Relaxed point defects in SiP (P63/mmc)

Each is one defect in a periodic cell, named by the atoms that it adds and removes. Nearby atoms may have rearranged, and its site needn't be the most stable one. Unless it was free, the lattice is the bulk crystal's, which may come from another functional.

One interstitial P atom (P37Si36, charge +2, atomic moments summing to 0.5 μB), loosely relaxed in r2SCAN+rVV10:
73
Lattice="10.5383 0 0 5.2692 9.1264 0 0 0 15.442" pbc="T T T"
P 10.349 0.324 0.012
P 5.356 1.062 1.632
P 3.599 4.123 1.647
P 7.124 4.145 1.616
P 1.865 1.103 1.727
P 10.634 4.121 1.676
P 5.37 7.203 1.693
P 8.873 7.168 1.665
P 12.396 7.167 1.663
P 8.991 1.048 1.77
Si 7.081 2.116 2.58
Si 5.354 5.117 2.63
Si 3.664 2.122 2.682
Si 8.868 5.137 2.667
Si 12.39 5.137 2.671
Si 14.135 8.116 2.735
Si 7.143 8.182 2.703
Si 10.631 8.17 2.667
Si 10.701 2.156 2.775
Si 3.622 2.106 5.04
Si 7.144 2.073 4.985
Si 5.35 5.138 5.004
Si 8.871 5.137 5.028
Si 12.38 5.134 5.036
Si 10.623 8.166 5.03
Si 10.643 2.108 5.119
Si 7.12 8.183 5.063
Si 14.136 8.172 5.091
P 5.389 1.078 5.991
P 8.87 1.085 6.049
P 3.607 4.136 6.024
P 7.108 4.106 5.974
P 5.368 7.151 6.035
P 8.874 7.16 6.042
P 12.372 7.157 6.045
P 1.878 1.085 6.057
P 10.625 4.152 6.061
P 3.44 1.96 9.405
P 6.921 1.969 9.384
P 10.452 1.959 9.394
P 5.189 4.989 9.403
P 12.197 4.968 9.447
P 6.948 8.024 9.411
P 10.442 8.04 9.416
P 13.95 8.011 9.384
P 8.716 4.993 9.466
Si 8.682 0.932 10.324
Si 1.676 0.942 10.359
Si 5.19 0.941 10.407
Si 3.44 3.983 10.414
Si 6.942 3.982 10.415
Si 5.179 7.022 10.381
Si 8.702 7.034 10.437
Si 12.192 7.014 10.399
Si 10.456 3.95 10.455
Si 1.723 0.919 12.717
Si 8.606 0.913 12.668
Si 5.168 7.007 12.74
Si 5.178 0.941 12.772
Si 3.431 3.98 12.776
Si 6.939 3.988 12.777
Si 8.712 7.023 12.808
Si 12.153 6.992 12.757
Si 10.45 4.028 12.86
P 10.416 1.844 13.677
P 13.934 8.038 13.711
P 3.418 1.95 13.782
P 6.937 1.95 13.769
P 5.179 5.001 13.777
P 8.672 5.003 13.824
P 12.226 4.996 13.812
P 6.904 8.048 13.754
P 10.45 8.045 13.79

One interstitial P atom (P37Si36, charge -2, atomic moments summing to 0.4 μB), relaxed in r2SCAN+rVV10:
73
Lattice="10.5383 0 0 5.2692 9.1264 0 0 0 15.442" pbc="T T T"
P 5.27 9.125 0.001
P 1.701 0.798 1.62
P 8.808 0.809 1.64
P 5.263 6.888 1.648
P 5.269 0.824 1.703
P 3.516 3.853 1.716
P 7 3.855 1.712
P 10.535 3.876 1.691
P 8.78 6.914 1.691
P 12.295 6.909 1.7
Si 3.546 1.834 2.717
Si 6.987 1.827 2.717
Si 10.529 1.838 2.655
Si 5.245 4.855 2.74
Si 8.757 4.873 2.671
Si 12.3 4.873 2.682
Si 7.004 7.908 2.651
Si 10.534 7.927 2.682
Si 14.058 7.906 2.663
Si 6.983 1.849 5.049
Si 10.532 1.83 5.016
Si 8.765 4.878 5.023
Si 12.302 4.877 5.036
Si 7.008 7.918 5.005
Si 10.532 7.934 5.032
Si 14.062 7.92 5.016
Si 3.54 1.855 5.054
Si 5.257 4.841 5.074
P 1.755 0.822 6.007
P 8.777 0.826 6.011
P 10.533 3.869 6.003
P 5.27 6.906 6.031
P 8.773 6.916 6.001
P 12.299 6.919 6.004
P 5.263 0.809 6.078
P 3.488 3.869 6.092
P 7.043 3.869 6.069
P 3.512 2.204 9.439
P 7.038 2.207 9.442
P 10.541 2.217 9.412
P 5.278 5.254 9.439
P 8.768 5.254 9.374
P 12.323 5.254 9.351
P 7.033 8.297 9.432
P 10.548 8.314 9.366
P 14.056 8.3 9.436
Si 1.749 1.203 10.427
Si 5.278 1.189 10.412
Si 8.803 1.204 10.438
Si 3.509 4.246 10.407
Si 7.045 4.245 10.42
Si 10.554 4.282 10.369
Si 5.279 7.293 10.427
Si 8.827 7.274 10.394
Si 12.271 7.267 10.389
Si 10.565 4.267 12.703
Si 8.823 7.296 12.726
Si 12.264 7.288 12.726
Si 1.752 1.217 12.781
Si 5.277 1.195 12.762
Si 8.806 1.215 12.792
Si 3.511 4.25 12.761
Si 7.053 4.249 12.772
Si 5.281 7.285 12.788
P 3.516 2.214 13.744
P 8.81 5.267 13.73
P 12.295 5.269 13.727
P 10.542 8.298 13.741
P 7.031 2.209 13.752
P 10.547 2.234 13.796
P 5.275 5.247 13.753
P 7.003 8.314 13.802
P 14.108 8.325 13.822

Si in place of one P atom (P35Si37, charge +1), relaxed in r2SCAN+rVV10:
72
Lattice="10.5383 0 0 5.2692 9.1264 0 0 0 15.442" pbc="T T T"
P 1.77 1.024 1.798
P 5.279 1.029 1.813
P 8.792 1.026 1.798
P 3.52 4.066 1.822
P 7.035 4.067 1.821
P 10.548 4.071 1.796
P 5.279 7.111 1.813
P 8.79 7.108 1.807
P 12.307 7.107 1.814
Si 3.516 2.033 2.807
Si 7.038 2.032 2.805
Si 10.547 2.039 2.784
Si 5.275 5.081 2.807
Si 8.795 5.077 2.803
Si 12.295 5.075 2.806
Si 7.033 8.125 2.803
Si 10.545 8.121 2.795
Si 14.059 8.127 2.803
Si 10.551 2.04 5.15
Si 3.526 2.042 5.176
Si 7.037 2.044 5.176
Si 5.28 5.086 5.167
Si 8.791 5.087 5.174
Si 12.308 5.084 5.178
Si 7.038 8.123 5.171
Si 10.55 8.126 5.154
Si 14.066 8.124 5.173
P 1.757 1.036 6.165
P 5.284 1.025 6.156
P 8.811 1.038 6.168
P 3.53 4.074 6.16
P 7.037 4.075 6.158
P 10.552 4.055 6.167
P 5.285 7.112 6.161
P 8.8 7.119 6.159
P 12.306 7.119 6.155
Si 10.507 2.021 9.217
P 3.518 2.016 9.288
P 6.961 2.026 9.278
P 5.237 5.065 9.29
P 8.737 5.106 9.28
P 12.272 5.096 9.284
P 7.016 8.083 9.284
P 10.509 8.112 9.304
P 14 8.072 9.285
Si 1.763 0.993 10.219
Si 8.713 0.986 10.205
Si 10.503 4.093 10.213
Si 5.246 1.015 10.289
Si 3.48 4.052 10.267
Si 7.002 4.058 10.265
Si 5.244 7.099 10.268
Si 8.755 7.103 10.292
Si 12.263 7.094 10.29
Si 1.728 1.013 12.612
Si 5.251 1.008 12.645
Si 8.766 1.016 12.596
Si 3.493 4.06 12.637
Si 7.004 4.065 12.631
Si 10.513 4.055 12.601
Si 5.251 7.093 12.636
Si 8.771 7.104 12.647
Si 12.265 7.099 12.646
P 3.48 2.024 13.608
P 7.015 2.027 13.602
P 10.509 2.029 13.592
P 5.245 5.067 13.642
P 8.763 5.066 13.617
P 12.262 5.06 13.614
P 7.002 8.113 13.618
P 14.029 8.118 13.605
P 10.518 8.113 13.659

P in place of one Si atom (P37Si35, charge -1), loosely relaxed in r2SCAN+rVV10:
72
Lattice="10.5383 0 0 5.2692 9.1264 0 0 0 15.442" pbc="T T T"
P 8.807 7.099 1.641
P 12.28 7.091 1.634
P 5.256 1.047 1.69
P 10.569 3.947 1.685
P 3.52 4.073 1.673
P 7.054 4.063 1.675
P 5.274 7.09 1.664
P 8.846 1.02 1.772
P 1.66 1.089 1.766
Si 8.894 5.037 2.579
Si 5.284 5.07 2.648
Si 12.216 5.051 2.579
Si 7.06 8.106 2.62
Si 10.541 8.113 2.631
Si 14.025 8.078 2.644
Si 3.484 2.072 2.698
Si 7.032 2.056 2.694
P 10.526 1.033 3.178
Si 8.786 5.1 4.946
Si 12.303 5.102 4.949
Si 5.276 5.089 5.008
Si 7.023 8.136 4.975
Si 10.544 8.125 4.998
Si 14.061 8.134 4.996
Si 3.513 2.062 5.051
Si 7.026 2.057 5.051
Si 10.534 2.025 5.157
P 5.271 1.029 6.016
P 3.509 4.105 6.009
P 7.046 4.102 6.008
P 10.546 4.109 5.968
P 5.279 7.123 5.991
P 8.789 7.114 5.988
P 12.297 7.109 6.001
P 1.797 1.007 6.06
P 8.745 1.01 6.076
P 3.509 2.025 9.416
P 7.02 2.025 9.414
P 10.534 2.028 9.415
P 5.265 5.064 9.418
P 8.78 5.063 9.418
P 12.288 5.063 9.418
P 7.022 8.104 9.414
P 10.534 8.106 9.418
P 14.047 8.103 9.415
Si 1.753 1.01 10.408
Si 5.268 1.011 10.412
Si 8.781 1.01 10.406
Si 3.511 4.054 10.417
Si 7.025 4.053 10.417
Si 10.537 4.055 10.424
Si 5.268 7.095 10.415
Si 8.78 7.095 10.415
Si 12.293 7.094 10.416
Si 1.751 1.012 12.768
Si 5.266 1.01 12.773
Si 8.781 1.01 12.766
Si 3.508 4.054 12.777
Si 7.025 4.053 12.777
Si 10.535 4.052 12.789
Si 5.268 7.094 12.776
Si 8.78 7.091 12.778
Si 12.292 7.091 12.777
P 3.505 2.02 13.769
P 7.023 2.018 13.767
P 10.531 2.016 13.773
P 5.264 5.063 13.769
P 8.774 5.065 13.784
P 12.291 5.063 13.783
P 7.021 8.11 13.767
P 10.533 8.108 13.769
P 14.046 8.109 13.765

P in place of one Si atom (P77Si75, charge +1), relaxed in r2SCAN+rVV10:
152
Lattice="12.2947 9.1264 0 -1.7564 15.2107 0 3.5128 0 15.442" pbc="T T T"
P 1.707 1.047 1.723
P 0.001 4.004 1.723
P 3.525 4.068 1.664
P 1.745 7.086 1.665
P 5.272 7.11 1.668
P 8.791 7.12 1.664
P 0.005 10.138 1.668
P 3.513 10.145 1.669
P 7.048 10.141 1.665
P 10.587 10.172 1.721
P 1.748 13.207 1.665
P 5.262 13.187 1.668
P 8.771 13.193 1.664
P 3.493 16.23 1.665
P 7.014 16.229 1.667
P 10.549 16.212 1.665
P 5.275 19.285 1.667
P 8.791 19.26 1.667
P 10.539 22.301 1.665
Si 1.785 5.07 2.688
Si 5.282 5.086 2.671
Si 0.002 8.113 2.674
Si 3.51 8.112 2.668
Si 7.031 8.119 2.674
Si 10.557 8.098 2.688
Si 1.755 11.167 2.667
Si 5.279 11.158 2.666
Si 8.777 11.184 2.688
P 12.296 11.159 2.74
Si -0.016 14.183 2.688
Si 3.511 14.205 2.673
Si 7.014 14.206 2.671
Si 10.515 14.195 2.688
Si 8.781 17.23 2.667
Si 1.766 17.27 2.688
Si 5.261 17.255 2.665
Si 7.042 20.29 2.666
Si 10.545 20.272 2.672
Si 3.531 2.045 5.044
Si 1.778 5.082 5.044
Si 5.281 5.082 5.035
Si 3.517 8.116 5.031
Si 7.032 8.118 5.036
Si 10.545 8.098 5.044
Si 1.757 11.16 5.031
Si 5.273 11.16 5.03
Si 8.769 11.17 5.044
Si 0.001 14.183 5.045
Si 3.513 14.203 5.035
Si 7.02 14.204 5.035
Si 10.525 14.206 5.044
Si 5.27 17.248 5.03
Si 8.784 17.238 5.031
Si 12.299 17.24 5.035
Si 7.035 20.287 5.03
Si 10.543 20.275 5.035
Si 12.299 11.159 5.087
P 1.764 1.015 6.012
P 3.525 4.067 6.043
P 1.76 7.105 6.038
P 5.273 7.108 6.034
P 8.783 7.1 6.039
P 3.514 10.145 6.024
P 7.024 10.144 6.039
P 10.535 10.142 6.01
P 1.76 13.185 6.038
P 5.266 13.185 6.032
P 8.774 13.191 6.044
P 12.298 13.192 6.013
P 3.517 16.229 6.037
P 7.022 16.231 6.028
P 10.54 16.229 6.037
P 5.277 19.274 6.029
P 8.783 19.264 6.029
P 12.299 19.267 6.033
P 10.54 22.301 6.044
P 3.51 2.027 9.4
P 1.753 5.07 9.403
P 5.269 5.07 9.402
P 8.78 5.069 9.404
P 3.51 8.113 9.403
P 7.023 8.112 9.404
P 10.537 8.113 9.405
P 1.754 11.155 9.404
P 5.267 11.155 9.402
P 8.781 11.153 9.406
P 12.292 11.155 9.405
P 3.511 14.194 9.402
P 7.024 14.196 9.404
P 10.539 14.195 9.407
P 5.269 17.239 9.401
P 8.781 17.239 9.402
P 12.292 17.238 9.404
P 10.537 20.281 9.403
P 12.293 23.324 9.403
Si 3.51 4.055 10.394
Si 7.022 4.054 10.4
Si 1.753 7.098 10.399
Si 5.264 7.097 10.399
Si 8.778 7.097 10.4
Si 3.51 10.14 10.399
Si 7.021 10.14 10.4
Si 10.535 10.139 10.403
Si 14.047 10.14 10.397
Si 1.753 13.182 10.4
Si 5.266 13.181 10.399
Si 8.779 13.181 10.4
Si 12.293 13.181 10.403
Si 3.51 16.223 10.393
Si 7.022 16.224 10.399
Si 10.534 16.224 10.4
Si 8.779 19.266 10.4
Si 12.291 19.266 10.4
Si 10.536 22.308 10.4
Si 3.511 4.055 12.756
Si 7.024 4.054 12.763
Si 5.266 7.097 12.762
Si 8.779 7.097 12.762
Si 12.292 7.097 12.763
Si 3.512 10.141 12.762
Si 7.023 10.14 12.762
Si 10.536 10.139 12.765
Si 14.049 10.14 12.758
Si 1.753 13.182 12.764
Si 5.268 13.181 12.762
Si 8.781 13.18 12.763
Si 12.294 13.182 12.767
Si 3.511 16.223 12.755
Si 7.025 16.224 12.762
Si 10.536 16.223 12.762
Si 14.049 16.224 12.762
Si 8.781 19.266 12.762
Si 12.293 19.266 12.762
P 3.513 2.028 13.752
P 5.266 5.068 13.757
P 8.781 5.069 13.759
P 3.512 8.113 13.758
P 7.023 8.112 13.757
P 10.537 8.11 13.759
P 14.05 8.115 13.758
P 5.269 11.155 13.76
P 8.781 11.153 13.76
P 12.297 11.152 13.759
P 3.512 14.199 13.756
P 7.026 14.196 13.758
P 10.538 14.196 13.76
P 14.055 14.196 13.758
P 5.266 17.236 13.757
P 8.782 17.239 13.759
P 12.294 17.238 13.758
P 10.539 20.281 13.759
P 14.051 20.281 13.759

One interstitial Si atom (P76Si77, charge +3, atomic moments summing to 0.5 μB), relaxed in r2SCAN+rVV10:
153
Lattice="12.2947 9.1264 0 -1.7564 15.2107 0 3.5128 0 15.442" pbc="T T T"
Si 0 0.001 0
P 3.51 4.073 1.634
P 1.756 7.095 1.65
P 0.011 10.132 1.636
P 7.011 10.13 1.642
P 5.267 13.18 1.646
P 8.784 13.195 1.634
P 3.525 16.219 1.635
P 7.028 16.223 1.645
P 8.769 19.258 1.64
P 1.712 0.992 1.734
P -0.002 4.049 1.663
P 5.27 7.1 1.657
P 8.785 7.1 1.669
P 3.506 10.138 1.655
P 10.582 10.113 1.74
P 1.75 13.183 1.66
P 10.54 16.222 1.651
P 5.271 19.271 1.654
P 10.536 22.358 1.734
Si 5.271 5.071 2.647
Si 0.002 8.108 2.649
Si 5.263 11.156 2.646
Si 8.741 11.177 2.624
Si 3.518 14.196 2.648
Si 7.024 14.197 2.64
Si 5.277 17.24 2.642
Si 8.784 17.232 2.646
Si 1.796 17.264 2.622
Si 10.54 20.234 2.626
Si 1.758 5.075 2.656
Si 3.51 8.111 2.652
Si 7.021 8.111 2.662
Si 10.501 8.089 2.745
Si 1.755 11.149 2.658
Si 12.295 11.2 2.744
Si 0.038 14.176 2.738
Si 10.536 14.2 2.657
Si 7.027 20.275 2.659
Si 3.515 2.026 5.003
Si 1.757 5.072 5.023
Si 5.273 5.069 5.016
Si 3.514 8.111 5.02
Si 7.023 8.109 5.032
Si 1.759 11.151 5.024
Si 5.265 11.154 5.013
Si 8.786 11.152 5.007
Si 3.515 14.193 5.016
Si 7.028 14.197 5.009
Si 10.542 14.198 5.023
Si 5.275 17.236 5.013
Si 8.785 17.235 5.014
Si 12.296 17.234 5.014
Si 7.026 20.28 5.03
Si 10.542 20.283 5.007
Si 10.533 8.108 5.098
Si 12.297 11.166 5.096
Si 0.011 14.191 5.09
P 1.776 1.022 6.042
P 3.515 4.05 6.001
P 1.758 7.1 6.015
P 5.264 7.093 6.017
P 8.763 7.088 6.049
P 3.516 10.137 6.016
P 7.028 10.146 6.003
P 10.523 10.15 6.048
P 1.779 13.17 6.039
P 5.273 13.183 6.005
P 8.781 13.178 6
P 12.296 13.207 6.048
P 3.512 16.225 5.997
P 7.028 16.222 6.01
P 10.537 16.226 6.015
P 5.268 19.26 6.012
P 8.79 19.266 6.003
P 12.289 19.264 6.005
P 10.541 22.29 6.046
P 3.51 2.047 9.396
P 1.762 5.072 9.438
P 5.262 5.071 9.44
P 8.783 5.077 9.429
P 3.514 8.111 9.427
P 7.023 8.116 9.432
P 10.539 8.112 9.445
P 1.755 11.131 9.393
P 5.27 11.16 9.441
P 8.778 11.154 9.436
P 12.273 11.167 9.401
P 3.528 14.187 9.395
P 7.024 14.192 9.438
P 10.536 14.2 9.425
P 5.288 17.25 9.393
P 8.787 17.244 9.424
P 12.294 17.237 9.427
P 10.536 20.288 9.44
P 12.275 23.315 9.4
Si 1.753 13.171 10.346
Si 3.519 16.23 10.344
Si 3.51 4.054 10.435
Si 7.025 4.057 10.412
Si 1.755 7.103 10.428
Si 5.266 7.102 10.428
Si 8.776 7.101 10.429
Si 3.508 10.139 10.418
Si 7.023 10.141 10.432
Si 10.536 10.144 10.426
Si 14.039 10.146 10.351
Si 5.265 13.186 10.434
Si 8.786 13.183 10.428
Si 12.292 13.186 10.417
Si 7.028 16.228 10.409
Si 10.538 16.226 10.422
Si 8.778 19.268 10.425
Si 12.295 19.265 10.418
Si 10.536 22.31 10.438
Si 14.013 10.161 12.703
Si 1.756 13.138 12.697
Si 3.549 16.248 12.697
Si 3.511 4.103 12.817
Si 7.024 4.062 12.782
Si 5.267 7.105 12.795
Si 8.775 7.097 12.8
Si 12.255 7.074 12.819
Si 3.516 10.137 12.784
Si 7.028 10.14 12.801
Si 10.534 10.141 12.793
Si 5.31 13.16 12.818
Si 8.788 13.182 12.795
Si 12.297 13.189 12.784
Si 7.03 16.226 12.78
Si 10.542 16.227 12.79
Si 14.05 16.229 12.793
Si 8.78 19.266 12.795
Si 12.293 19.262 12.785
P 3.515 1.979 13.708
P 3.47 14.224 13.703
P 12.339 23.345 13.708
P 5.282 5.079 13.802
P 8.78 5.066 13.787
P 3.511 8.116 13.791
P 7.023 8.114 13.797
P 10.526 8.118 13.807
P 5.268 11.142 13.808
P 8.784 11.158 13.795
P 12.302 11.154 13.78
P 7.04 14.207 13.8
P 10.545 14.199 13.786
P 14.04 14.206 13.806
P 5.265 17.237 13.772
P 8.781 17.237 13.784
P 12.295 17.242 13.792
P 10.542 20.265 13.807
P 14.053 20.288 13.778

One interstitial Si atom (P76Si77, charge +4), relaxed in r2SCAN+rVV10:
153
Lattice="12.2947 9.1264 0 -1.7564 15.2107 0 3.5128 0 15.442" pbc="T T T"
Si -0.001 0.003 0
P 3.508 4.069 1.639
P 0.009 10.131 1.645
P 8.784 13.193 1.644
P 3.523 16.218 1.639
P 1.712 0.992 1.742
P -0.002 4.046 1.671
P 1.755 7.092 1.661
P 5.272 7.1 1.671
P 8.786 7.099 1.686
P 3.504 10.137 1.664
P 7.014 10.13 1.656
P 10.586 10.112 1.749
P 1.746 13.183 1.667
P 5.266 13.18 1.656
P 7.028 16.222 1.656
P 10.54 16.219 1.662
P 5.273 19.269 1.663
P 8.77 19.257 1.655
P 10.536 22.362 1.741
Si 8.748 11.175 2.633
Si 7.024 14.194 2.646
Si 5.273 17.237 2.646
Si 1.794 17.261 2.629
Si 10.54 20.239 2.633
Si 1.758 5.071 2.664
Si 5.269 5.067 2.65
Si 0.001 8.108 2.657
Si 3.509 8.11 2.657
Si 7.023 8.111 2.673
Si 1.753 11.15 2.664
Si 5.262 11.155 2.651
Si 0.037 14.177 2.748
Si 3.514 14.195 2.653
Si 10.537 14.197 2.665
Si 8.785 17.23 2.654
Si 7.026 20.275 2.67
Si 10.504 8.09 2.757
Si 12.297 11.199 2.757
Si 3.513 2.025 5.012
Si 1.754 5.071 5.034
Si 5.269 5.066 5.026
Si 3.511 8.111 5.031
Si 7.024 8.108 5.048
Si 8.79 11.149 5.021
Si 1.758 11.154 5.034
Si 5.267 11.152 5.024
Si 3.512 14.192 5.024
Si 7.029 14.193 5.02
Si 10.545 14.196 5.036
Si 5.271 17.232 5.024
Si 8.786 17.233 5.027
Si 12.296 17.236 5.025
Si 7.026 20.277 5.045
Si 10.542 20.286 5.018
Si 10.534 8.107 5.112
Si 12.299 11.167 5.109
Si 0.012 14.192 5.1
P 3.511 4.048 6.009
P 1.756 7.099 6.023
P 5.262 7.091 6.022
P 3.515 10.138 6.021
P 7.03 10.146 6.013
P 5.272 13.182 6.01
P 8.783 13.176 6.01
P 3.509 16.222 6.006
P 7.027 16.219 6.015
P 10.539 16.225 6.023
P 5.265 19.258 6.019
P 8.792 19.265 6.012
P 12.29 19.267 6.013
P 1.776 1.022 6.054
P 8.765 7.085 6.061
P 10.526 10.149 6.062
P 1.777 13.171 6.051
P 12.296 13.206 6.063
P 10.544 22.291 6.059
P 3.507 2.046 9.384
P 1.761 5.07 9.431
P 5.258 5.072 9.432
P 8.786 5.078 9.423
P 3.512 8.112 9.42
P 7.024 8.117 9.428
P 10.542 8.114 9.436
P 1.755 11.131 9.38
P 5.267 11.161 9.432
P 8.779 11.155 9.432
P 12.273 11.166 9.391
P 3.525 14.188 9.38
P 7.022 14.191 9.428
P 10.536 14.199 9.421
P 8.789 17.245 9.419
P 12.295 17.237 9.42
P 5.286 17.252 9.38
P 10.54 20.288 9.433
P 12.275 23.315 9.387
Si 14.039 10.145 10.342
Si 1.753 13.17 10.334
Si 3.517 16.23 10.329
Si 3.508 4.05 10.425
Si 7.025 4.059 10.397
Si 1.755 7.101 10.419
Si 5.265 7.104 10.417
Si 8.78 7.104 10.418
Si 3.506 10.141 10.408
Si 7.022 10.144 10.422
Si 10.539 10.145 10.417
Si 5.261 13.188 10.421
Si 8.784 13.185 10.417
Si 12.293 13.183 10.409
Si 7.027 16.229 10.393
Si 10.54 16.225 10.412
Si 8.783 19.27 10.416
Si 12.297 19.265 10.409
Si 10.538 22.311 10.43
Si 14.013 10.16 12.693
Si 1.754 13.139 12.686
Si 3.547 16.246 12.685
Si 3.51 4.097 12.81
Si 7.025 4.061 12.772
Si 5.266 7.106 12.789
Si 8.778 7.1 12.796
Si 12.258 7.075 12.813
Si 3.514 10.139 12.778
Si 7.028 10.143 12.796
Si 10.538 10.142 12.788
Si 5.304 13.162 12.809
Si 8.789 13.183 12.791
Si 12.297 13.187 12.779
Si 7.029 16.226 12.768
Si 10.542 16.227 12.786
Si 14.05 16.228 12.787
Si 8.783 19.27 12.792
Si 12.293 19.265 12.78
P 3.515 1.973 13.7
P 3.466 14.225 13.693
P 12.339 23.345 13.7
P 5.281 5.078 13.788
P 8.778 5.068 13.779
P 3.51 8.117 13.781
P 7.023 8.115 13.785
P 10.528 8.119 13.803
P 5.267 11.144 13.797
P 8.786 11.158 13.786
P 12.305 11.154 13.776
P 7.038 14.207 13.786
P 10.547 14.199 13.78
P 14.041 14.205 13.799
P 5.265 17.237 13.756
P 8.779 17.237 13.772
P 12.295 17.244 13.783
P 10.542 20.268 13.804
P 14.052 20.291 13.771

Si in place of one P atom (P75Si77, charge -1), relaxed in r2SCAN+rVV10:
152
Lattice="12.2947 9.1264 0 -1.7564 15.2107 0 3.5128 0 15.442" pbc="T T T"
P 1.757 1.017 1.696
P 0.003 4.056 1.694
P 3.514 4.058 1.688
P 1.759 7.101 1.689
P 5.271 7.099 1.687
P 8.784 7.1 1.687
P 0.002 10.144 1.688
P 3.516 10.142 1.687
P 7.029 10.141 1.684
P 10.545 10.144 1.694
P 1.759 13.186 1.688
P 5.273 13.185 1.686
P 8.785 13.185 1.684
P 3.515 16.226 1.688
P 7.029 16.227 1.688
P 10.542 16.227 1.687
P 5.271 19.269 1.688
P 8.785 19.27 1.688
P 10.54 22.312 1.688
Si 1.761 5.074 2.689
Si 5.272 5.072 2.686
Si 0.004 8.116 2.686
Si 3.518 8.115 2.684
Si 7.029 8.115 2.684
Si 10.542 8.115 2.688
Si 1.761 11.158 2.685
Si 5.275 11.157 2.682
Si 8.785 11.158 2.684
Si 12.299 11.158 2.701
Si 0.004 14.198 2.688
Si 3.518 14.199 2.685
Si 7.032 14.198 2.684
Si 10.541 14.2 2.686
Si 1.762 17.242 2.688
Si 5.273 17.241 2.685
Si 8.787 17.242 2.685
Si 7.029 20.284 2.685
Si 10.542 20.286 2.687
Si 3.518 2.029 5.048
Si 1.761 5.074 5.049
Si 5.272 5.072 5.047
Si 3.519 8.115 5.045
Si 7.03 8.115 5.045
Si 10.542 8.117 5.048
Si 1.762 11.158 5.045
Si 5.277 11.156 5.043
Si 8.788 11.156 5.045
Si 0.007 14.199 5.048
Si 3.52 14.199 5.046
Si 7.035 14.198 5.045
Si 10.545 14.199 5.047
Si 5.275 17.24 5.046
Si 8.789 17.242 5.045
Si 12.3 17.243 5.047
Si 7.03 20.284 5.046
Si 10.543 20.287 5.048
Si 12.301 11.157 5.065
P 3.515 4.057 6.046
P 1.761 7.103 6.043
P 5.272 7.1 6.043
P 8.784 7.1 6.044
P 3.518 10.143 6.041
P 7.029 10.141 6.042
P 1.763 13.184 6.044
P 5.276 13.184 6.041
P 8.787 13.183 6.045
P 3.518 16.225 6.044
P 7.031 16.226 6.042
P 10.543 16.228 6.043
P 5.272 19.268 6.042
P 8.785 19.27 6.043
P 12.298 19.271 6.043
P 10.542 22.313 6.046
P 1.766 1.012 6.052
P 10.536 10.14 6.052
P 12.299 13.191 6.052
Si 12.28 11.156 9.157
P 3.518 2.021 9.401
P 1.745 5.092 9.401
P 5.258 5.071 9.403
P 8.756 5.067 9.406
P 3.506 8.12 9.409
P 7.011 8.118 9.407
P 10.507 8.099 9.401
P 1.744 11.144 9.408
P 8.747 11.146 9.4
P 5.243 11.16 9.408
P 3.493 14.197 9.407
P 7.007 14.199 9.401
P 10.518 14.22 9.399
P 5.263 17.232 9.406
P 12.282 17.236 9.407
P 8.769 17.251 9.405
P 10.522 20.279 9.403
P 12.297 23.31 9.401
Si 10.548 10.156 10.347
Si 14.009 10.155 10.348
Si 12.276 13.154 10.346
Si 7.006 4.048 10.397
Si 3.489 4.052 10.379
Si 1.752 7.1 10.398
Si 5.258 7.098 10.397
Si 8.766 7.092 10.397
Si 3.496 10.14 10.403
Si 6.999 10.151 10.398
Si 1.735 13.171 10.399
Si 5.249 13.189 10.396
Si 8.771 13.178 10.378
Si 3.501 16.229 10.398
Si 7.017 16.225 10.396
Si 10.515 16.228 10.397
Si 8.76 19.274 10.396
Si 12.275 19.262 10.396
Si 10.522 22.318 10.379
Si 3.494 4.053 12.743
Si 12.279 7.102 12.743
Si 10.515 10.137 12.706
Si 14.044 10.135 12.707
Si 8.769 13.182 12.741
Si 12.279 13.192 12.705
Si 7.01 4.054 12.758
Si 5.258 7.098 12.758
Si 8.77 7.099 12.757
Si 3.497 10.14 12.763
Si 7.012 10.146 12.757
Si 1.735 13.179 12.758
Si 5.251 13.184 12.757
Si 3.494 16.225 12.758
Si 7.011 16.226 12.757
Si 10.52 16.223 12.757
Si 14.039 16.221 12.757
Si 8.765 19.267 12.758
Si 12.277 19.264 12.757
P 3.492 2.029 13.746
P 5.252 5.068 13.748
P 10.528 8.12 13.744
P 14.033 8.118 13.745
P 8.776 11.158 13.744
P 12.281 11.156 13.702
P 7.015 14.196 13.746
P 10.527 14.192 13.742
P 14.034 14.19 13.744
P 10.523 20.285 13.747
P 8.766 5.07 13.755
P 3.502 8.111 13.757
P 7.015 8.116 13.753
P 5.255 11.157 13.758
P 3.495 14.196 13.754
P 5.255 17.237 13.755
P 8.767 17.241 13.756
P 12.281 17.236 13.753
P 14.034 20.277 13.758
